Relaxed structures from a DFT study of an adlayer of atomic Al on Al-terminated Ni2Al3(10-11)

They can include metastable forms and reference structures, such as a clean host or a free molecule. Learned potentials proposed many of the starting structures, and made any amorphous part.

A slab (Al73Ni30), relaxed in rev-vdW-DF2 with the first 50 atoms held:
103
Lattice="11.7163 0 0 -5.5533 10.3166 0 0 0 22.5" pbc="T T F"
Al 5.361 1.13 6
Al 1.908 3.193 6
Al -1.546 5.256 6
Al 6.716 7.32 6
Al 3.262 9.383 6
Al 2.685 0.572 6.107
Al 8.154 1.882 6.054
Al -0.769 2.635 6.107
Al 4.7 3.946 6.054
Al 7.493 4.698 6.107
Al 1.246 6.009 6.054
Al 4.039 6.762 6.107
Al -2.208 8.072 6.054
Al 0.585 8.825 6.107
Al 6.055 10.136 6.054
Ni 9.837 0.777 7.418
Ni 6.383 2.841 7.418
Ni 2.929 4.904 7.418
Ni -0.524 6.967 7.418
Ni -3.978 9.031 7.418
Ni 7.162 0.221 7.528
Ni 3.708 2.284 7.528
Ni 0.254 4.348 7.528
Ni -3.2 6.411 7.528
Ni 5.063 8.474 7.528
Al 2.598 0.427 8.839
Al -0.856 2.49 8.839
Al 7.407 4.553 8.839
Al 3.953 6.617 8.839
Al 0.499 8.68 8.839
Al 5.391 1.179 8.892
Al 8.184 1.932 8.946
Al 1.937 3.243 8.892
Al 4.73 3.995 8.946
Al -1.517 5.306 8.892
Al 1.276 6.059 8.946
Al 6.746 7.369 8.892
Al -2.178 8.122 8.946
Al 3.292 9.433 8.892
Al 6.085 10.185 8.946
Ni 7.074 0.074 10.257
Ni 3.62 2.138 10.257
Ni 0.166 4.201 10.257
Ni -3.287 6.264 10.257
Ni 4.975 8.328 10.257
Ni 0.945 1.582 10.366
Ni 9.207 3.645 10.366
Ni 5.753 5.708 10.366
Ni 2.299 7.771 10.366
Ni -1.155 9.835 10.366
Al 2.624 0.469 11.726
Al 8.095 1.786 11.67
Al -0.831 2.533 11.726
Al 4.647 3.848 11.663
Al 7.43 4.587 11.725
Al 1.186 5.916 11.663
Al 3.982 6.665 11.721
Al -2.264 7.974 11.67
Al 0.517 8.716 11.725
Al 6.001 10.046 11.658
Al 5.413 1.211 11.781
Al 1.964 3.287 11.758
Al -1.499 5.34 11.781
Al 6.774 7.409 11.762
Al 3.313 9.477 11.762
Ni 0.854 1.43 13.126
Ni 9.102 3.478 13.143
Ni 5.671 5.542 13.123
Ni 2.192 7.62 13.123
Ni -1.252 9.664 13.143
Ni 9.89 0.861 13.203
Ni 6.421 2.905 13.23
Ni 2.986 4.998 13.175
Ni -0.486 7.03 13.23
Ni -3.93 9.116 13.203
Al 5.336 1.084 14.51
Al 1.906 3.191 14.463
Al 4.614 3.86 14.549
Al -1.575 5.212 14.51
Al 1.212 5.893 14.549
Al 6.692 7.302 14.464
Al 3.257 9.354 14.464
Al 5.986 10.02 14.526
Al 2.663 0.524 14.588
Al 8.101 1.771 14.57
Al -0.8 2.593 14.588
Al 7.467 4.63 14.606
Al 4.013 6.718 14.559
Al -2.28 7.972 14.57
Al 0.538 8.77 14.606
Al 9.869 0.699 16.539
Al 3.606 2.227 16.549
Al 6.304 2.797 16.534
Al 0.252 4.231 16.549
Al -0.525 6.877 16.534
Al -4.062 9.021 16.539
Al 7.136 0.139 16.567
Al -3.259 6.349 16.567
Al 4.966 8.312 16.606
Al 2.968 4.968 16.662
Al 0.937 1.568 16.833
Al 5.803 5.64 16.793
Al 2.216 7.782 16.793

A slab (Al73Ni30), relaxed in rev-vdW-DF2 with the first 50 atoms held:
103
Lattice="11.7163 0 0 -5.5533 10.3166 0 0 0 22.5" pbc="T T F"
Al 5.361 1.13 6
Al 1.908 3.193 6
Al -1.546 5.256 6
Al 6.716 7.32 6
Al 3.262 9.383 6
Al 2.685 0.572 6.107
Al 8.154 1.882 6.054
Al -0.769 2.635 6.107
Al 4.7 3.946 6.054
Al 7.493 4.698 6.107
Al 1.246 6.009 6.054
Al 4.039 6.762 6.107
Al -2.208 8.072 6.054
Al 0.585 8.825 6.107
Al 6.055 10.136 6.054
Ni 9.837 0.777 7.418
Ni 6.383 2.841 7.418
Ni 2.929 4.904 7.418
Ni -0.524 6.967 7.418
Ni -3.978 9.031 7.418
Ni 7.162 0.221 7.528
Ni 3.708 2.284 7.528
Ni 0.254 4.348 7.528
Ni -3.2 6.411 7.528
Ni 5.063 8.474 7.528
Al 2.598 0.427 8.839
Al -0.856 2.49 8.839
Al 7.407 4.553 8.839
Al 3.953 6.617 8.839
Al 0.499 8.68 8.839
Al 5.391 1.179 8.892
Al 8.184 1.932 8.946
Al 1.937 3.243 8.892
Al 4.73 3.995 8.946
Al -1.517 5.306 8.892
Al 1.276 6.059 8.946
Al 6.746 7.369 8.892
Al -2.178 8.122 8.946
Al 3.292 9.433 8.892
Al 6.085 10.185 8.946
Ni 7.074 0.074 10.257
Ni 3.62 2.138 10.257
Ni 0.166 4.201 10.257
Ni -3.287 6.264 10.257
Ni 4.975 8.328 10.257
Ni 0.945 1.582 10.366
Ni 9.207 3.645 10.366
Ni 5.753 5.708 10.366
Ni 2.299 7.771 10.366
Ni -1.155 9.835 10.366
Al 2.62 0.464 11.716
Al 8.08 1.794 11.676
Al -0.841 2.522 11.715
Al 4.64 3.845 11.684
Al 7.425 4.592 11.724
Al 1.204 5.901 11.676
Al 3.979 6.651 11.724
Al -2.259 7.974 11.665
Al 0.52 8.709 11.715
Al 5.993 10.043 11.665
Al 5.417 1.22 11.775
Al 1.96 3.285 11.775
Al -1.489 5.348 11.766
Al 6.772 7.413 11.765
Al 3.316 9.477 11.766
Ni 0.853 1.434 13.104
Ni 9.106 3.48 13.127
Ni 2.202 7.604 13.127
Ni -1.241 9.684 13.104
Ni 9.868 0.869 13.226
Ni 6.415 2.938 13.226
Ni 3 4.977 13.226
Ni 5.65 5.536 13.158
Ni -0.459 7.038 13.226
Ni -3.926 9.118 13.199
Al 2.669 0.545 14.54
Al 5.364 1.152 14.511
Al -0.77 2.606 14.525
Al 1.926 3.206 14.511
Al -1.548 5.266 14.459
Al 6.724 7.333 14.46
Al 0.56 8.81 14.525
Al 3.271 9.386 14.459
Al 8.062 1.808 14.619
Al 7.486 4.654 14.561
Al 1.225 5.893 14.619
Al 4.004 6.735 14.561
Al -2.268 7.992 14.562
Al 6.013 10.044 14.562
Al 4.653 3.867 14.72
Al 7.094 0.088 16.573
Al 9.853 0.785 16.628
Al 3.635 2.162 16.581
Al 9.24 3.621 16.599
Al 0.169 4.225 16.573
Al 5.747 5.697 16.575
Al -3.272 6.312 16.593
Al -0.525 6.985 16.629
Al 2.263 7.789 16.599
Al 5.01 8.364 16.593
Al -3.946 9.085 16.611
Al 0.955 1.563 16.684
Al -1.175 9.835 16.685

A slab (Al75Ni30), relaxed in rev-vdW-DF2 with the first 50 atoms held:
105
Lattice="11.7163 0 0 -5.5533 10.3166 0 0 0 22.5" pbc="T T F"
Al 5.361 1.13 6
Al 1.908 3.193 6
Al -1.546 5.256 6
Al 6.716 7.32 6
Al 3.262 9.383 6
Al 2.685 0.572 6.107
Al 8.154 1.882 6.054
Al -0.769 2.635 6.107
Al 4.7 3.946 6.054
Al 7.493 4.698 6.107
Al 1.246 6.009 6.054
Al 4.039 6.762 6.107
Al -2.208 8.072 6.054
Al 0.585 8.825 6.107
Al 6.055 10.136 6.054
Ni 9.837 0.777 7.418
Ni 6.383 2.841 7.418
Ni 2.929 4.904 7.418
Ni -0.524 6.967 7.418
Ni -3.978 9.031 7.418
Ni 7.162 0.221 7.528
Ni 3.708 2.284 7.528
Ni 0.254 4.348 7.528
Ni -3.2 6.411 7.528
Ni 5.063 8.474 7.528
Al 2.598 0.427 8.839
Al -0.856 2.49 8.839
Al 7.407 4.553 8.839
Al 3.953 6.617 8.839
Al 0.499 8.68 8.839
Al 5.391 1.179 8.892
Al 8.184 1.932 8.946
Al 1.937 3.243 8.892
Al 4.73 3.995 8.946
Al -1.517 5.306 8.892
Al 1.276 6.059 8.946
Al 6.746 7.369 8.892
Al -2.178 8.122 8.946
Al 3.292 9.433 8.892
Al 6.085 10.185 8.946
Ni 7.074 0.074 10.257
Ni 3.62 2.138 10.257
Ni 0.166 4.201 10.257
Ni -3.287 6.264 10.257
Ni 4.975 8.328 10.257
Ni 0.945 1.582 10.366
Ni 9.207 3.645 10.366
Ni 5.753 5.708 10.366
Ni 2.299 7.771 10.366
Ni -1.155 9.835 10.366
Al 2.618 0.46 11.717
Al 8.097 1.788 11.661
Al -0.836 2.523 11.716
Al 4.644 3.852 11.661
Al 7.427 4.587 11.716
Al 1.191 5.915 11.661
Al 3.973 6.651 11.716
Al -2.264 7.978 11.661
Al 0.519 8.714 11.716
Al 5.999 10.041 11.661
Al 5.415 1.22 11.765
Al 1.961 3.283 11.766
Al -1.493 5.346 11.766
Al 6.77 7.41 11.765
Al 3.316 9.474 11.765
Ni 0.849 1.422 13.121
Ni 9.111 3.485 13.121
Ni 5.658 5.549 13.12
Ni 2.204 7.612 13.12
Ni -1.25 9.675 13.12
Ni 9.884 0.856 13.208
Ni 6.43 2.92 13.208
Ni 2.977 4.983 13.209
Ni -0.477 7.046 13.206
Ni -3.931 9.109 13.21
Al 5.357 1.122 14.491
Al 1.903 3.186 14.491
Al -1.551 5.249 14.491
Al 6.711 7.311 14.491
Al 3.257 9.376 14.491
Al 2.659 0.528 14.572
Al 8.095 1.784 14.587
Al -0.795 2.591 14.572
Al 4.642 3.848 14.587
Al 7.467 4.654 14.572
Al 1.187 5.912 14.587
Al 4.013 6.718 14.572
Al -2.265 7.973 14.587
Al 0.558 8.78 14.572
Al 5.995 10.037 14.586
Al 7.093 0.102 16.62
Al 3.638 2.165 16.62
Al 0.183 4.23 16.619
Al -3.271 6.293 16.62
Al 4.991 8.356 16.62
Al -3.968 9.048 16.648
Al 9.848 0.795 16.652
Al 6.394 2.858 16.652
Al 2.939 4.92 16.651
Al -0.514 6.985 16.655
Al 0.916 1.533 16.764
Al 9.177 3.595 16.763
Al 5.723 5.659 16.765
Al 2.269 7.721 16.763
Al -1.182 9.784 16.764

A slab (Al75Ni30), relaxed in rev-vdW-DF2 with the first 50 atoms held:
105
Lattice="11.7163 0 0 -5.5533 10.3166 0 0 0 22.5" pbc="T T F"
Al 5.361 1.13 6
Al 1.908 3.193 6
Al -1.546 5.256 6
Al 6.716 7.32 6
Al 3.262 9.383 6
Al 2.685 0.572 6.107
Al 8.154 1.882 6.054
Al -0.769 2.635 6.107
Al 4.7 3.946 6.054
Al 7.493 4.698 6.107
Al 1.246 6.009 6.054
Al 4.039 6.762 6.107
Al -2.208 8.072 6.054
Al 0.585 8.825 6.107
Al 6.055 10.136 6.054
Ni 9.837 0.777 7.418
Ni 6.383 2.841 7.418
Ni 2.929 4.904 7.418
Ni -0.524 6.967 7.418
Ni -3.978 9.031 7.418
Ni 7.162 0.221 7.528
Ni 3.708 2.284 7.528
Ni 0.254 4.348 7.528
Ni -3.2 6.411 7.528
Ni 5.063 8.474 7.528
Al 2.598 0.427 8.839
Al -0.856 2.49 8.839
Al 7.407 4.553 8.839
Al 3.953 6.617 8.839
Al 0.499 8.68 8.839
Al 5.391 1.179 8.892
Al 8.184 1.932 8.946
Al 1.937 3.243 8.892
Al 4.73 3.995 8.946
Al -1.517 5.306 8.892
Al 1.276 6.059 8.946
Al 6.746 7.369 8.892
Al -2.178 8.122 8.946
Al 3.292 9.433 8.892
Al 6.085 10.185 8.946
Ni 7.074 0.074 10.257
Ni 3.62 2.138 10.257
Ni 0.166 4.201 10.257
Ni -3.287 6.264 10.257
Ni 4.975 8.328 10.257
Ni 0.945 1.582 10.366
Ni 9.207 3.645 10.366
Ni 5.753 5.708 10.366
Ni 2.299 7.771 10.366
Ni -1.155 9.835 10.366
Al 2.623 0.448 11.729
Al 8.097 1.796 11.65
Al -0.833 2.534 11.7
Al 4.646 3.838 11.657
Al 7.441 4.603 11.726
Al 1.185 5.923 11.679
Al 3.956 6.64 11.712
Al 6.776 7.42 11.743
Al -2.265 7.977 11.686
Al 0.523 8.719 11.736
Al 3.324 9.486 11.736
Al 6.003 10.04 11.663
Al 5.416 1.215 11.76
Al 1.962 3.294 11.767
Al -1.49 5.35 11.772
Ni 0.859 1.414 13.108
Ni 9.115 3.513 13.118
Ni 5.653 5.529 13.069
Ni 9.882 0.889 13.153
Ni 6.463 2.903 13.165
Ni -0.498 7.047 13.215
Ni 2.211 7.629 13.173
Ni -1.246 9.676 13.169
Ni 2.958 4.987 13.272
Ni -3.937 9.078 13.278
Al 6.712 7.242 14.416
Al 3.237 9.456 14.421
Al 2.665 0.549 14.539
Al 5.422 1.145 14.463
Al -0.779 2.616 14.51
Al 1.936 3.15 14.482
Al 4.688 3.821 14.536
Al -1.585 5.269 14.531
Al 4.075 6.745 14.514
Al 8.154 1.814 14.614
Al 1.121 5.921 14.587
Al 0.531 8.735 14.615
Al 5.93 10.063 14.551
Al 7.414 4.55 14.673
Al -2.22 7.963 14.664
Al 0.322 4.127 16.526
Al 2.382 7.711 16.539
Al -4.131 9.051 16.484
Al 7.18 0.025 16.583
Al 3.916 2.202 16.614
Al 3.003 4.964 16.555
Al 8.126 6.39 16.58
Al -1.158 9.818 16.578
Al 1.34 1.494 16.929
Al 4.532 9.493 16.886
Al 10.309 1.809 17.045
Al 5.333 6.995 16.956
Al 5.722 4.39 17.087
Al 7.578 2.556 17.181
Al -2.164 4.385 17.276

A slab (Al60Ni30), relaxed in rev-vdW-DF2 with the first 50 atoms held:
90
Lattice="11.7163 0 0 -5.5533 10.3166 0 0 0 22.5" pbc="T T F"
Al 5.361 1.13 6
Al 1.908 3.193 6
Al -1.546 5.256 6
Al 6.716 7.32 6
Al 3.262 9.383 6
Al 2.685 0.572 6.107
Al 8.154 1.882 6.054
Al -0.769 2.635 6.107
Al 4.7 3.946 6.054
Al 7.493 4.698 6.107
Al 1.246 6.009 6.054
Al 4.039 6.762 6.107
Al -2.208 8.072 6.054
Al 0.585 8.825 6.107
Al 6.055 10.136 6.054
Ni 9.837 0.777 7.418
Ni 6.383 2.841 7.418
Ni 2.929 4.904 7.418
Ni -0.524 6.967 7.418
Ni -3.978 9.031 7.418
Ni 7.162 0.221 7.528
Ni 3.708 2.284 7.528
Ni 0.254 4.348 7.528
Ni -3.2 6.411 7.528
Ni 5.063 8.474 7.528
Al 2.598 0.427 8.839
Al -0.856 2.49 8.839
Al 7.407 4.553 8.839
Al 3.953 6.617 8.839
Al 0.499 8.68 8.839
Al 5.391 1.179 8.892
Al 8.184 1.932 8.946
Al 1.937 3.243 8.892
Al 4.73 3.995 8.946
Al -1.517 5.306 8.892
Al 1.276 6.059 8.946
Al 6.746 7.369 8.892
Al -2.178 8.122 8.946
Al 3.292 9.433 8.892
Al 6.085 10.185 8.946
Ni 7.074 0.074 10.257
Ni 3.62 2.138 10.257
Ni 0.166 4.201 10.257
Ni -3.287 6.264 10.257
Ni 4.975 8.328 10.257
Ni 0.945 1.582 10.366
Ni 9.207 3.645 10.366
Ni 5.753 5.708 10.366
Ni 2.299 7.771 10.366
Ni -1.155 9.835 10.366
Al 8.105 1.798 11.64
Al 4.651 3.861 11.639
Al 1.195 5.924 11.64
Al -2.259 7.989 11.639
Al 6.004 10.052 11.64
Al 2.611 0.448 11.714
Al -0.843 2.512 11.715
Al 7.419 4.574 11.714
Al 3.965 6.638 11.715
Al 0.512 8.701 11.714
Al 5.414 1.217 11.771
Al 1.961 3.282 11.77
Al -1.493 5.345 11.77
Al 6.768 7.407 11.771
Al 3.315 9.472 11.769
Ni 0.833 1.394 13.204
Ni 9.095 3.457 13.204
Ni 5.639 5.517 13.205
Ni 2.186 7.581 13.205
Ni -1.268 9.645 13.205
Ni 9.885 0.856 13.269
Ni 6.431 2.919 13.266
Ni 2.979 4.982 13.267
Ni -0.479 7.048 13.267
Ni -3.931 9.11 13.266
Al 7.983 1.596 14.413
Al 4.528 3.654 14.415
Al 1.077 5.726 14.412
Al -2.382 7.783 14.415
Al 5.886 9.85 14.414
Al 2.724 0.638 14.469
Al 5.349 1.103 14.476
Al -0.732 2.697 14.471
Al 1.89 3.171 14.475
Al 7.532 4.763 14.469
Al -1.558 5.231 14.475
Al 4.077 6.824 14.472
Al 6.698 7.296 14.475
Al 0.624 8.889 14.471
Al 3.249 9.357 14.473
